Relaxed structures: I4/mmm In(101) on Ia-3 Y2O3(110)

16 cells of In(101) on 2 of Y2O3(110), with [31-3] along [1-1-1]; the film is strained by +4.4% and −0.5% in the plane and −3.1% along its normal. The learned potential PET-MAD placed the film on the substrate, for up to three pairs of terminations. DFT then relaxed up to 6 Å on each side of the interface, with the rest of the substrate held and the rest of the film rigid, and the same atoms of each slab alone.

The interface (In80O120Y80), relaxed in r2SCAN+rVV10:
280
Lattice="9.167 0 0 3.0557 17.2855 0 0 0 43.2" pbc="T T F"
O 5.155 0.825 6.531
O 5.423 8.007 6.544
O 2.099 9.467 6.531
O 11.534 16.65 6.544
Y 1.737 5.123 6.578
O 3.927 5.138 6.618
Y 7.848 13.765 6.578
O 10.038 13.781 6.618
O 8.736 5.522 6.74
O 5.68 14.165 6.74
Y 4.38 2.929 6.779
Y 7.414 7.263 6.792
Y 10.492 11.571 6.779
Y 4.358 15.906 6.792
O 2.05 3.072 6.864
O 6.492 3.271 6.926
O 8.161 11.714 6.864
O 3.436 11.913 6.926
Y 7.308 1.183 6.952
Y 4.252 9.826 6.952
Y 4.395 6.605 8.156
O 8.41 8.548 8.156
Y 10.506 15.248 8.156
O 5.354 17.19 8.156
O 2.039 6.404 8.287
O 8.15 15.047 8.287
O 8.678 2.272 8.441
Y 7.67 4.283 8.407
O 5.622 10.914 8.441
Y 4.615 12.926 8.407
Y 10.669 8.625 8.474
Y 7.613 17.268 8.474
O 6.604 6.33 8.563
O 3.549 14.972 8.563
O 6.793 0.095 8.81
Y 1.686 2.013 8.759
O 4.019 2.173 8.802
O 3.738 8.737 8.81
Y 7.798 10.656 8.759
O 10.13 10.816 8.802
O 6.594 3.25 10.22
O 4.067 5.609 10.2
Y 7.839 7.403 10.173
O 3.539 11.893 10.22
O 10.178 14.252 10.2
Y 4.783 16.046 10.173
O 8.694 5.261 10.304
O 5.639 13.904 10.304
Y 7.82 1.367 10.384
Y 1.728 5.679 10.403
Y 4.764 10.01 10.384
Y 7.839 14.322 10.403
O 2.052 3.471 10.47
O 10.002 7.836 10.546
O 8.163 12.114 10.47
O 6.947 16.478 10.546
O 0.85 0.788 10.559
Y 4.398 3.395 10.624
O 6.962 9.431 10.559
Y 10.509 12.037 10.624
O 3.917 8.638 11.933
O 10.028 17.281 11.933
Y 7.441 4.462 12.009
O 6.838 6.713 12.015
Y 4.385 13.105 12.009
O 3.783 15.356 12.015
O 3.783 1.839 12.171
O 9.894 10.482 12.171
Y 1.528 2.161 12.253
O 8.44 2.482 12.334
Y 4.583 6.482 12.253
Y 7.639 10.803 12.253
O 5.385 11.125 12.334
Y 10.695 15.125 12.253
O 2.329 6.251 12.491
Y 1.726 8.502 12.496
O 8.44 14.893 12.491
Y 7.838 17.145 12.496
O 5.25 4.326 12.572
O 11.361 12.969 12.572
Y 7.838 0.94 13.881
Y 4.782 9.583 13.881
O 0.994 0.853 14.041
O 2.194 3.515 13.96
O 8.306 5.123 13.968
O 7.106 9.496 14.041
O 8.306 12.158 13.96
O 5.25 13.766 13.968
Y 4.385 2.96 14.124
Y 7.441 7.282 14.124
Y 10.496 11.603 14.124
Y 4.385 15.924 14.124
O 9.64 7.704 14.206
O 6.584 16.347 14.206
O 5.638 1.08 14.288
O 5.117 7.377 14.279
O 2.583 9.722 14.288
O 11.228 16.02 14.279
Y 1.329 5.542 14.367
Y 7.441 14.185 14.367
O 5.385 4.231 15.676
O 2.329 12.874 15.676
O 8.173 2.119 15.757
Y 1.329 2.301 15.752
O 5.117 10.761 15.757
Y 7.441 10.944 15.752
O 2.583 6.624 15.914
O 8.694 15.267 15.914
Y 4.583 0 15.995
Y 7.639 4.321 15.995
Y 1.528 8.643 15.995
Y 4.583 12.964 15.995
O 3.529 2.018 16.076
O 9.64 10.661 16.076
Y 4.782 6.342 16.238
O 7.106 6.524 16.233
Y 10.894 14.984 16.238
O 4.05 15.167 16.233
O 9.894 4.412 16.314
O 6.838 13.055 16.314
Y 4.782 3.101 17.623
Y 10.893 11.743 17.623
O 0.994 1.265 17.711
O 9.64 7.563 17.702
O 7.106 9.908 17.711
O 6.584 16.206 17.702
O 5.638 0.939 17.784
O 2.583 9.582 17.784
Y 7.838 1.361 17.866
Y 1.726 5.683 17.866
O 5.117 7.79 17.949
Y 4.782 10.004 17.866
Y 7.838 14.325 17.866
O 11.228 16.432 17.949
O 6.973 3.52 18.022
O 3.917 5.128 18.03
O 3.917 12.163 18.022
O 10.028 13.77 18.03
Y 7.441 7.703 18.11
Y 4.385 16.346 18.11
O 0.852 4.33 19.423
O 6.972 12.954 19.418
Y 4.375 0.146 19.491
O 3.786 2.406 19.505
Y 10.487 8.787 19.495
O 9.892 11.042 19.502
Y 1.534 2.161 19.726
O 6.837 6.166 19.682
Y 4.59 6.488 19.744
Y 7.645 10.783 19.747
O 3.79 14.799 19.658
Y 10.701 15.125 19.725
O 2.332 6.815 19.814
O 8.444 15.454 19.808
O 2.186 0.005 20.026
O 8.442 1.934 19.963
Y 7.843 4.191 19.964
O 8.299 8.626 20.047
O 5.382 10.567 19.976
Y 4.795 12.823 19.964
O 5.247 0.827 21.442
Y 1.736 5.287 21.375
O 2.207 9.485 21.446
Y 7.861 13.91 21.364
O 4.029 5.2 21.533
O 5.239 7.819 21.502
O 10.166 13.837 21.509
O 11.356 16.466 21.457
Y 4.398 2.999 21.625
Y 10.515 11.646 21.613
Y 4.394 15.93 21.637
O 6.626 3.383 21.722
Y 7.438 7.287 21.701
O 3.576 12.048 21.74
Y 7.444 1.21 21.842
O 2.062 3.071 21.753
O 8.698 5.381 21.801
O 8.176 11.7 21.766
O 5.658 14.036 21.776
Y 4.41 9.87 21.88
O 2.357 0.022 22.994
O 8.44 8.73 23.017
O 8.216 15.171 23.143
O 2.05 6.56 23.168
Y 4.338 6.668 23.242
Y 10.497 15.312 23.202
Y 4.573 0.006 23.407
O 8.729 2.239 23.359
Y 7.731 4.276 23.403
Y 10.663 8.7 23.398
O 5.66 10.952 23.403
Y 4.671 12.999 23.406
O 6.479 6.101 23.488
O 3.494 14.856 23.465
Y 1.764 1.968 23.601
O 6.805 0.102 23.733
O 4.02 2.231 23.668
Y 7.877 10.681 23.683
O 10.145 10.927 23.677
O 3.752 8.747 23.762
In 7.833 14.019 25.192
In 8.012 1.004 25.342
In 1.093 5.837 25.283
In 4.509 10.082 25.357
In 3.917 15.982 25.521
In 6.855 6.415 25.767
In 11.012 11.387 25.76
In 4.216 2.27 25.969
In 3.904 5.274 26.405
In 10.628 14.283 26.399
In 6.811 16.541 26.498
In 6.895 3.498 26.624
In 9.833 8.643 26.563
In 1.147 2.992 26.654
In 6.932 9.25 26.683
In 5.041 13.315 26.653
In 9.408 16.136 28.65
In 2.535 0.544 28.739
In 2.076 6.693 28.686
In 8.711 0.996 28.804
In 4.734 8.567 28.778
In 7.19 11.315 28.751
In 5.7 1.868 28.918
In 8.76 4.442 28.902
In 9.878 12.816 28.871
In 6.859 14.436 28.859
In 3.502 15.108 28.856
In 2.968 3.613 28.986
In 5.584 5.526 28.969
In 8.105 7.557 28.975
In 10.883 9.886 28.998
In 4.079 11.807 29.026
In 5.388 0.291 31.524
In 2.141 1.371 31.524
In 8.062 2.452 31.524
In 4.815 3.532 31.524
In 1.568 4.612 31.524
In 7.489 5.693 31.524
In 4.242 6.773 31.524
In 10.163 7.854 31.524
In 6.916 8.934 31.524
In 3.669 10.014 31.524
In 9.59 11.095 31.524
In 6.343 12.175 31.524
In 3.096 13.255 31.524
In 9.017 14.336 31.524
In 5.77 15.416 31.524
In 11.69 16.496 31.524
In 7.316 0.652 34.072
In 4.07 1.732 34.072
In 0.823 2.813 34.072
In 6.743 3.893 34.072
In 3.497 4.973 34.072
In 9.417 6.054 34.072
In 6.17 7.134 34.072
In 2.924 8.214 34.072
In 8.844 9.295 34.072
In 5.598 10.375 34.072
In 2.351 11.455 34.072
In 8.271 12.536 34.072
In 5.025 13.616 34.072
In 10.945 14.696 34.072
In 7.698 15.777 34.072
In 4.452 16.857 34.072
In 9.233 1.001 36.719
In 5.986 2.081 36.719
In 2.739 3.162 36.719
In 8.66 4.242 36.719
In 5.413 5.322 36.719
In 2.166 6.403 36.719
In 8.087 7.483 36.719
In 4.84 8.563 36.719
In 10.761 9.644 36.719
In 7.514 10.724 36.719
In 4.267 11.804 36.719
In 10.188 12.885 36.719
In 6.941 13.965 36.719
In 3.694 15.045 36.719
In 9.615 16.126 36.719
In 6.368 17.206 36.719

The strained slab of I4/mmm In(101) alone (In80), relaxed in r2SCAN+rVV10:
80
Lattice="9.167 0 0 3.0557 17.2855 0 0 0 24" pbc="T T F"
In 7.227 0.809 6.752
In 3.979 1.889 6.75
In 0.732 2.969 6.753
In 6.652 4.051 6.755
In 3.412 5.131 6.752
In 9.332 6.209 6.751
In 6.087 7.294 6.755
In 2.838 8.371 6.754
In 8.759 9.45 6.752
In 5.508 10.533 6.756
In 2.265 11.614 6.755
In 8.183 12.691 6.755
In 4.938 13.774 6.752
In 10.858 14.854 6.752
In 7.61 15.933 6.755
In 4.365 17.015 6.755
In 3.148 0.066 9.407
In 9.065 1.145 9.406
In 5.82 2.223 9.405
In 2.577 3.305 9.404
In 8.498 4.384 9.406
In 5.248 5.466 9.407
In 2 6.546 9.406
In 7.922 7.622 9.407
In 4.674 8.708 9.408
In 10.595 9.787 9.406
In 7.352 10.864 9.406
In 4.103 11.95 9.408
In 10.022 13.028 9.406
In 6.773 14.107 9.408
In 3.528 15.19 9.406
In 9.45 16.267 9.406
In 5.079 0.397 12
In 1.832 1.478 12
In 7.753 2.558 12
In 4.506 3.638 12
In 1.259 4.718 12
In 7.18 5.799 12
In 3.933 6.879 12
In 9.853 7.96 12
In 6.607 9.04 12
In 3.36 10.12 12
In 9.28 11.201 12
In 6.034 12.281 12
In 2.787 13.361 12
In 8.707 14.442 12
In 5.461 15.522 12
In 11.381 16.602 12
In 7.007 0.758 14.548
In 3.761 1.838 14.548
In 9.681 2.919 14.548
In 6.434 3.999 14.548
In 3.188 5.079 14.548
In 9.108 6.16 14.548
In 5.861 7.24 14.548
In 2.615 8.32 14.548
In 8.535 9.401 14.548
In 5.288 10.481 14.548
In 11.209 11.561 14.548
In 7.962 12.642 14.548
In 4.716 13.722 14.548
In 10.636 14.802 14.548
In 7.389 15.883 14.548
In 4.143 16.963 14.548
In 3.003 0.027 17.195
In 8.924 1.107 17.195
In 5.677 2.187 17.195
In 2.43 3.268 17.195
In 8.351 4.348 17.195
In 5.104 5.428 17.195
In 1.857 6.509 17.195
In 7.778 7.589 17.195
In 4.531 8.669 17.195
In 10.451 9.75 17.195
In 7.205 10.83 17.195
In 3.958 11.91 17.195
In 9.879 12.991 17.195
In 6.632 14.071 17.195
In 3.385 15.151 17.195
In 9.305 16.232 17.195

The interface (In80O120Y80), relaxed in r2SCAN+rVV10:
280
Lattice="9.167 0 0 3.0557 17.2855 0 0 0 44.8" pbc="T T F"
O 3.828 2.338 7.33
O 0.858 4.26 7.267
O 9.94 10.981 7.33
O 6.97 12.902 7.267
Y 4.315 0.217 7.456
O 6.652 5.924 7.485
O 2.449 6.985 7.528
Y 10.426 8.86 7.456
O 3.596 14.566 7.485
O 8.56 15.627 7.528
Y 1.542 2.227 7.635
Y 7.653 10.87 7.635
Y 4.61 6.529 7.662
Y 10.722 15.171 7.662
O 8.508 1.963 7.838
Y 7.928 4.171 7.809
O 5.452 10.606 7.838
Y 4.872 12.814 7.809
O 2.268 0.02 7.874
O 8.379 8.663 7.874
Y 1.724 5.346 8.976
Y 7.836 13.989 8.976
O 5.252 7.834 9.211
O 11.364 16.477 9.211
O 5.252 0.819 9.275
O 4.039 5.229 9.253
Y 7.452 7.266 9.286
O 2.197 9.462 9.275
O 10.151 13.872 9.253
Y 4.396 15.909 9.286
Y 4.409 2.998 9.366
Y 10.521 11.641 9.366
O 6.603 3.384 9.508
O 8.701 5.402 9.509
O 3.547 12.027 9.508
O 5.646 14.044 9.509
Y 7.477 1.26 9.614
O 2.087 3.108 9.553
Y 4.421 9.903 9.614
O 8.198 11.751 9.553
O 8.435 8.544 10.923
O 5.38 17.187 10.923
O 2.057 6.441 10.998
Y 4.379 6.633 11.043
O 8.169 15.084 10.998
Y 10.491 15.276 11.043
O 8.705 2.312 11.189
O 5.65 10.955 11.189
Y 4.58 0.002 11.276
Y 7.652 4.332 11.261
O 6.586 6.342 11.324
Y 10.691 8.645 11.276
Y 4.597 12.975 11.261
O 3.531 14.985 11.324
Y 1.736 2.026 11.493
O 4.054 2.213 11.494
Y 7.847 10.668 11.493
O 10.165 10.855 11.494
O 6.852 0.077 11.585
O 3.796 8.72 11.585
Y 7.838 7.422 12.883
Y 4.782 16.065 12.883
O 6.584 3.242 12.962
O 8.694 5.26 13.043
O 4.05 5.587 12.971
O 3.529 11.884 12.962
O 5.638 13.903 13.043
O 10.161 14.229 12.971
Y 7.838 1.361 13.126
Y 1.726 5.683 13.126
Y 4.782 10.004 13.126
Y 7.838 14.325 13.126
O 2.061 3.468 13.209
O 8.173 12.111 13.209
O 0.862 0.806 13.29
O 10.028 7.841 13.281
O 6.973 9.449 13.29
O 6.973 16.484 13.281
Y 4.385 3.381 13.369
Y 10.496 12.024 13.369
O 3.917 8.638 14.678
O 10.028 17.281 14.678
Y 7.441 4.462 14.754
O 6.838 6.713 14.759
Y 4.385 13.105 14.754
O 3.783 15.356 14.759
O 3.783 1.839 14.916
O 9.894 10.482 14.916
Y 1.528 2.161 14.997
Y 4.583 6.482 14.997
Y 7.639 10.803 14.997
Y 10.695 15.125 14.997
O 8.44 2.482 15.079
O 5.385 11.125 15.079
O 2.329 6.251 15.235
Y 1.726 8.502 15.24
O 8.44 14.893 15.235
Y 7.838 17.145 15.24
O 5.25 4.326 15.316
O 11.361 12.969 15.316
Y 7.838 0.94 16.625
Y 4.782 9.583 16.625
O 2.194 3.515 16.705
O 8.306 5.123 16.713
O 8.306 12.158 16.705
O 5.25 13.766 16.713
O 0.994 0.853 16.786
O 7.106 9.496 16.786
Y 4.385 2.96 16.868
Y 7.441 7.282 16.868
Y 10.496 11.603 16.868
Y 4.385 15.924 16.868
O 5.638 1.08 17.032
O 5.117 7.377 17.024
O 9.64 7.704 16.951
O 2.583 9.722 17.032
O 11.228 16.02 17.024
O 6.584 16.347 16.951
Y 1.329 5.542 17.112
Y 7.441 14.185 17.112
O 5.385 4.231 18.42
O 2.329 12.874 18.42
O 8.173 2.119 18.502
Y 1.329 2.301 18.496
O 5.117 10.761 18.502
Y 7.441 10.944 18.496
Y 4.583 0 18.74
Y 7.639 4.321 18.74
O 2.583 6.624 18.658
Y 1.528 8.643 18.74
Y 4.583 12.964 18.74
O 8.694 15.267 18.658
O 3.529 2.018 18.821
O 9.64 10.661 18.821
Y 4.782 6.342 18.983
O 7.106 6.524 18.977
Y 10.894 14.984 18.983
O 4.05 15.167 18.977
O 9.894 4.412 19.059
O 6.838 13.055 19.059
Y 4.784 3.104 20.358
O 9.63 7.541 20.435
Y 10.897 11.759 20.375
O 6.581 16.198 20.439
O 5.643 0.945 20.513
O 1.002 1.269 20.47
O 2.589 9.578 20.509
O 7.098 9.889 20.455
Y 7.837 1.358 20.61
Y 1.734 5.672 20.603
Y 4.771 10.017 20.616
Y 7.853 14.32 20.603
O 5.113 7.795 20.691
O 10.029 13.78 20.745
O 11.244 16.439 20.676
O 6.979 3.537 20.773
O 3.92 5.135 20.769
Y 7.43 7.699 20.829
O 3.935 12.179 20.805
Y 4.382 16.347 20.829
Y 4.409 0.126 22.229
O 3.756 2.396 22.211
O 0.891 4.314 22.209
Y 10.513 8.763 22.216
O 9.858 10.985 22.201
O 7.015 12.937 22.193
O 6.834 6.191 22.417
O 3.819 14.82 22.418
Y 1.525 2.151 22.511
Y 4.554 6.496 22.499
Y 7.635 10.78 22.474
Y 10.698 15.124 22.531
O 8.448 15.444 22.549
O 2.308 6.773 22.563
O 8.437 1.945 22.731
Y 7.844 4.199 22.735
O 2.214 0.012 22.837
O 8.309 8.623 22.839
O 5.382 10.557 22.758
Y 4.805 12.841 22.815
O 10.129 13.595 23.932
O 5.365 0.901 24.023
O 2.34 9.502 23.996
Y 7.935 13.85 24.043
Y 1.721 5.235 24.093
O 11.456 16.538 24.145
O 4.021 5.121 24.166
O 5.283 7.803 24.223
Y 4.416 15.94 24.249
Y 4.413 2.935 24.263
Y 7.446 7.298 24.274
Y 10.477 11.514 24.291
O 6.625 3.379 24.383
O 5.757 14.225 24.44
Y 7.383 1.177 24.501
O 2.114 3.051 24.502
O 8.689 5.495 24.479
Y 4.325 9.814 24.528
O 8.177 11.594 24.487
O 3.566 11.995 24.466
In 4.705 6.284 26.057
In 7.338 4.485 26.229
In 7.429 11.181 26.555
In 3.481 12.864 26.561
In 1.987 3.039 26.776
In 11.403 15.863 26.793
In 8.355 16.339 26.843
In 6.178 14.085 26.906
In 8.976 8.406 27.069
In 5.326 17.264 27.206
In 9.623 13.196 27.348
In 1.964 6.091 27.394
In 2.282 10.092 27.448
In 8.486 1.788 27.517
In 4.988 2.132 27.462
In 5.345 9.078 27.544
In 6.601 4.125 29.488
In 3.568 4.925 29.641
In 8.979 6.407 29.668
In 4.472 13.928 29.685
In 7.129 15.872 29.746
In 6.655 0.794 29.781
In 9.711 3.378 29.794
In 5.917 7.233 29.764
In 2.603 8.188 29.761
In 8.355 9.653 29.764
In 7.727 12.729 29.811
In 10.358 14.978 29.755
In 3.747 17.004 29.801
In 3.316 1.732 29.883
In 5.052 10.864 29.864
In 11.077 11.784 29.921
In 4.79 0.596 32.396
In 1.544 1.676 32.396
In 7.464 2.756 32.396
In 4.218 3.837 32.396
In 0.971 4.917 32.396
In 6.891 5.997 32.396
In 3.645 7.077 32.396
In 9.565 8.158 32.396
In 6.318 9.238 32.396
In 3.072 10.319 32.396
In 8.992 11.399 32.396
In 5.745 12.479 32.396
In 2.499 13.56 32.396
In 8.419 14.64 32.396
In 5.173 15.72 32.396
In 11.093 16.801 32.396
In 2.862 0.235 34.944
In 8.783 1.315 34.944
In 5.536 2.395 34.944
In 2.289 3.476 34.944
In 8.21 4.556 34.944
In 4.963 5.637 34.944
In 1.716 6.717 34.944
In 7.637 7.797 34.944
In 4.39 8.877 34.944
In 10.31 9.958 34.944
In 7.064 11.038 34.944
In 3.817 12.118 34.944
In 9.737 13.199 34.944
In 6.491 14.279 34.944
In 3.244 15.36 34.944
In 9.165 16.44 34.944
In 6.866 0.966 37.591
In 3.62 2.046 37.591
In 9.54 3.127 37.591
In 6.293 4.207 37.591
In 3.047 5.287 37.591
In 8.967 6.368 37.591
In 5.72 7.448 37.591
In 2.474 8.528 37.591
In 8.394 9.609 37.591
In 5.147 10.689 37.591
In 11.068 11.769 37.591
In 7.821 12.85 37.591
In 4.574 13.93 37.591
In 10.495 15.011 37.591
In 7.248 16.091 37.591
In 4.002 17.171 37.591
